Relaxed structures from a DFT study of these cases:
- solid Ni(C12H28NP2Se2)2 (C12H28NP2Se2 has SMILES CC(C)P(=[Se])(N=P([Se-])(C(C)C)C(C)C)C(C)C); molecular crystal, 2 formula units per primitive cell
- gaseous Ni(C12H28NP2Se2)2 (C12H28NP2Se2 has SMILES CC(C)P(=[Se])(N=P([Se-])(C(C)C)C(C)C)C(C)C); 2 formula units per primitive cell

They can include metastable forms, forms that only their symmetry keeps from distorting, and reference structures, such as a clean host or a free molecule. Many lattices were held, and may come from another functional.

The crystal (Ni(C12H28NP2Se2)2, net moment 4 μB), relaxed in rev-vdW-DF2 with the lattice free:
{"group": "P-1", "cell": {"a": 9.183, "b": 12.91, "c": 16.254, "alpha": 79.24, "beta": 79.1, "gamma": 69.98}, "sites": [["C", "2i", 0.0031, 0.9537, 0.7655], ["C", "2i", 0.02, 0.7418, 0.3412], ["C", "2i", 0.0519, 0.5632, 0.5603], ["C", "2i", 0.0867, 0.0347, 0.0786], ["C", "2i", 0.095, 0.0844, 0.1553], ["C", "2i", 0.1101, 0.5514, 0.0497], ["C", "2i", 0.1161, 0.1116, 0.4613], ["C", "2i", 0.1281, 0.5955, 0.6229], ["C", "2i", 0.1316, 0.6902, 0.2665], ["C", "2i", 0.1733, 0.6347, 0.808], ["C", "2i", 0.1799, 0.5956, 0.1085], ["C", "2i", 0.2534, 0.6834, 0.0604], ["C", "2i", 0.2661, 0.6349, 0.5787], ["C", "2i", 0.267, 0.9194, 0.4221], ["C", "2i", 0.2721, 0.5945, 0.2963], ["C", "2i", 0.2772, 0.0319, 0.4325], ["C", "2i", 0.2795, 0.5255, 0.7758], ["C", "2i", 0.3033, 0.2474, 0.0614], ["C", "2i", 0.3404, 0.4348, 0.8476], ["C", "2i", 0.3703, 0.2293, 0.3558], ["C", "2i", 0.3935, 0.1233, 0.0801], ["C", "2i", 0.4332, 0.2231, 0.4379], ["C", "2i", 0.4352, 0.8955, 0.9129], ["C", "2i", 0.4566, 0.2846, 0.2801], ["H", "2i", 0.0027, 0.9148, 0.7109], ["H", "2i", 0.0078, 0.635, 0.5129], ["H", "2i", 0.0194, 0.6197, 0.0187], ["H", "2i", 0.0356, 0.3172, 0.6192], ["H", "2i", 0.0363, 0.1299, 0.4138], ["H", "2i", 0.0369, 0.9435, 0.9305], ["H", "2i", 0.0391, 0.662, 0.6565], ["H", "2i", 0.0413, 0.9552, 0.2509], ["H", "2i", 0.0462, 0.4661, 0.4077], ["H", "2i", 0.0505, 0.1762, 0.1424], ["H", "2i", 0.0573, 0.4885, 0.0843], ["H", "2i", 0.0639, 0.6248, 0.8447], ["H", "2i", 0.0645, 0.0728, 0.5207], ["H", "2i", 0.0741, 0.1834, 0.6796], ["H", "2i", 0.0863, 0.7657, 0.3804], ["H", "2i", 0.1223, 0.1907, 0.474], ["H", "2i", 0.125, 0.9322, 0.7773], ["H", "2i", 0.1343, 0.9431, 0.0889], ["H", "2i", 0.138, 0.4963, 0.5267], ["H", "2i", 0.1422, 0.7033, 0.7563], ["H", "2i", 0.1492, 0.0657, 0.0197], ["H", "2i", 0.1641, 0.7556, 0.0317], ["H", "2i", 0.1743, 0.7553, 0.2251], ["H", "2i", 0.1887, 0.2616, 0.042], ["H", "2i", 0.1926, 0.9284, 0.3737], ["H", "2i", 0.2022, 0.5131, 0.0003], ["H", "2i", 0.2156, 0.8832, 0.4827], ["H", "2i", 0.2295, 0.6992, 0.5249], ["H", "2i", 0.2335, 0.66, 0.8497], ["H", "2i", 0.2342, 0.527, 0.3364], ["H", "2i", 0.2441, 0.4117, 0.8897], ["H", "2i", 0.2442, 0.2779, 0.3609], ["H", "2i", 0.2696, 0.5248, 0.1389], ["H", "2i", 0.2852, 0.2906, 0.1168], ["H", "2i", 0.3101, 0.7137, 0.1005], ["H", "2i", 0.3107, 0.6711, 0.6208], ["H", "2i", 0.3343, 0.6252, 0.3333], ["H", "2i", 0.3433, 0.6478, 0.0087], ["H", "2i", 0.3549, 0.0189, 0.4805], ["H", "2i", 0.357, 0.5592, 0.2431], ["H", "2i", 0.3636, 0.5659, 0.5532], ["H", "2i", 0.37, 0.9843, 0.8979], ["H", "2i", 0.3709, 0.2856, 0.0085], ["H", "2i", 0.3713, 0.186, 0.4941], ["H", "2i", 0.3793, 0.8634, 0.9738], ["H", "2i", 0.3808, 0.5405, 0.7326], ["H", "2i", 0.3828, 0.8605, 0.4035], ["H", "2i", 0.3898, 0.0802, 0.028], ["H", "2i", 0.4022, 0.4648, 0.8854], ["H", "2i", 0.4061, 0.2944, 0.2217], ["H", "2i", 0.4185, 0.765, 0.7302], ["H", "2i", 0.4217, 0.3074, 0.449], ["H", "2i", 0.4222, 0.3588, 0.8233], ["H", "2i", 0.4252, 0.8519, 0.8631], ["H", "2i", 0.4416, 0.8263, 0.5665], ["H", "2i", 0.4478, 0.3676, 0.2924], ["N", "2i", 0.0198, 0.461, 0.7549], ["N", "2i", 0.2811, 0.1165, 0.2564], ["Ni", "2i", 0.3672, 0.1706, 0.74], ["P", "2i", 0.0307, 0.6453, 0.1984], ["P", "2i", 0.1811, 0.4784, 0.7078], ["P", "2i", 0.2968, 0.0569, 0.1754], ["P", "2i", 0.3754, 0.0924, 0.335], ["Se", "2i", 0.1542, 0.2077, 0.8524], ["Se", "2i", 0.3586, 0.3368, 0.6483], ["Se", "2i", 0.3764, 0.0153, 0.6786], ["Se", "2i", 0.4167, 0.8741, 0.1842]]}

A free molecule (24 C, 56 H, 2 N, 1 Ni, 4 P and 4 Se atoms, net moment 2 μB), relaxed in rev-vdW-DF2:
91
pbc="F F F"
H 2.748 1.771 -3.636
H 1.609 1.3 -2.347
H 2.943 0.215 -2.786
H 5.452 0.969 -2.123
H 5.676 2.614 -1.479
H 5.087 2.385 -3.14
H 4.376 4.111 0.071
H 4.965 4.214 1.745
H 3.242 3.893 1.428
H 5.28 2.183 3.16
H 3.544 1.795 3.011
H 4.772 0.573 2.586
H 5.236 -1.627 2.243
H 5.404 -3.282 1.607
H 4.73 -3.021 3.231
H 2.415 -2.26 3.591
H 1.37 -1.753 2.237
H 2.725 -0.723 2.739
H 5.283 -2.865 -3.056
H 4.85 -1.222 -2.514
H 3.57 -2.37 -2.993
H 3.063 -4.434 -1.409
H 4.126 -4.711 -0.006
H 4.775 -4.859 -1.653
H -4.722 3.245 2.993
H -5.462 1.63 3.058
H -5.203 2.426 1.486
H -2.63 2.907 0.737
H -1.345 2.245 1.768
H -2.359 3.586 2.364
H -4.976 -1.809 4.333
H -4.268 -0.18 4.375
H -3.244 -1.585 3.987
H -3.728 -2.93 1.76
H -5.462 -2.982 2.181
H -4.944 -2.289 0.622
H -3.384 3.471 -1.757
H -4.66 2.965 -0.618
H -5.102 3.725 -2.168
H -4.765 2.531 -4.328
H -4.258 0.83 -4.395
H -3.069 2.098 -3.999
H -5.096 -2.524 -3.05
H -5.639 -0.831 -3.084
H -5.459 -1.675 -1.526
H -2.798 -3.159 -2.436
H -2.962 -2.459 -0.803
H -1.616 -1.96 -1.849
H 3.211 3.007 -1.509
H 5.554 1.98 0.685
H 2.924 -3.535 1.491
H 5.449 -2.656 -0.57
H -3.003 1.39 3.393
H -5.541 -0.486 2.235
H -5.467 1.254 -2.239
H -3.169 -0.888 -3.446
N 3.994 -0.292 0.009
N -3.999 0.275 -0.015
Se 1.365 1.547 0.788
Se 1.299 -1.962 -0.894
Se -1.383 -0.874 1.653
Se -1.293 1.173 -1.641
C 2.663 1.271 -2.657
C 5.033 1.987 -2.114
C 4.265 3.684 1.079
C 4.534 1.646 2.553
C 4.761 -2.619 2.205
C 2.405 -1.767 2.605
C 4.544 -2.277 -2.488
C 4.082 -4.284 -1.018
C -4.771 2.268 2.486
C -2.365 2.655 1.774
C -4.243 -1.144 3.848
C -4.681 -2.383 1.685
C -4.394 3.037 -1.681
C -4.114 1.778 -3.857
C -5.023 -1.555 -2.53
C -2.68 -2.238 -1.843
C 3.572 1.971 -1.645
C 4.556 2.181 1.119
C 3.333 -2.521 1.65
C 4.464 -2.802 -1.052
C -3.363 1.669 2.386
C -4.576 -1.012 2.359
C -4.45 1.669 -2.366
C -3.551 -1.13 -2.438
P 3.416 1.206 0.036
P 3.331 -1.751 -0.035
P -3.383 0.07 1.451
P -3.373 0.45 -1.484
Ni -0.026 -0.166 -0.131

A free molecule (24 C, 56 H, 2 N, 1 Ni, 4 P and 4 Se atoms, net moment 2 μB), relaxed in rev-vdW-DF2:
91
pbc="F F F"
H 2.76 2.555 -3.105
H 1.617 1.947 -1.878
H 2.835 0.854 -2.569
H 5.138 2.932 -2.591
H 5.432 1.311 -1.914
H 5.795 2.762 -0.948
H 4.642 4.011 0.92
H 5.247 3.747 2.57
H 3.506 3.588 2.228
H 5.487 1.467 3.54
H 3.728 1.211 3.375
H 4.871 0.031 2.681
H 5.218 -2.043 1.915
H 5.312 -3.54 0.956
H 4.683 -3.59 2.618
H 2.402 -2.836 3.186
H 1.347 -2.052 1.98
H 2.741 -1.172 2.639
H 3.373 -1.707 -3.329
H 5.064 -2.235 -3.548
H 4.709 -0.717 -2.683
H 2.818 -4.013 -2.151
H 3.911 -4.599 -0.871
H 4.501 -4.449 -2.541
H -4.712 3.269 2.947
H -5.387 1.631 3.098
H -5.23 2.383 1.491
H -2.737 2.954 0.617
H -1.366 2.359 1.575
H -2.391 3.672 2.212
H -4.782 -1.735 4.415
H -4.093 -0.097 4.39
H -3.066 -1.501 4.001
H -3.597 -2.899 1.82
H -5.31 -2.978 2.316
H -4.874 -2.315 0.72
H -3.516 3.391 -1.898
H -4.744 2.902 -0.699
H -5.251 3.589 -2.264
H -4.963 2.313 -4.384
H -4.413 0.623 -4.399
H -3.246 1.937 -4.099
H -5.106 -2.687 -2.908
H -5.69 -1.011 -3.009
H -5.459 -1.777 -1.417
H -2.776 -3.24 -2.332
H -2.934 -2.487 -0.723
H -1.617 -1.992 -1.803
H 3.364 3.312 -0.787
H 5.695 1.74 1.065
H 2.823 -3.69 0.863
H 5.31 -2.529 -1.08
H -2.906 1.489 3.323
H -5.442 -0.482 2.306
H -5.557 1.108 -2.221
H -3.228 -1.024 -3.419
N 3.996 -0.265 -0.001
N -3.991 0.268 -0.013
Se 1.491 1.456 1.236
Se 1.191 -1.626 -1.108
Se -1.304 -0.793 1.585
Se -1.359 1.139 -1.798
C 2.656 1.887 -2.235
C 5.088 2.328 -1.671
C 4.514 3.399 1.825
C 4.698 1.1 2.864
C 4.706 -2.992 1.693
C 2.388 -2.162 2.314
C 4.364 -1.746 -2.851
C 3.855 -3.982 -1.78
C -4.748 2.274 2.475
C -2.398 2.73 1.639
C -4.075 -1.075 3.887
C -4.565 -2.376 1.772
C -4.511 2.937 -1.773
C -4.276 1.597 -3.906
C -5.046 -1.694 -2.434
C -2.673 -2.296 -1.774
C 3.647 2.306 -1.146
C 4.72 1.904 1.562
C 3.273 -2.741 1.207
C 4.304 -2.538 -1.541
C -3.323 1.723 2.327
C -4.463 -0.987 2.408
C -4.556 1.542 -2.401
C -3.583 -1.234 -2.394
P 3.5 1.222 0.35
P 3.258 -1.658 -0.295
P -3.322 0.098 1.437
P -3.423 0.385 -1.507
Ni 0.029 0.179 -0.148
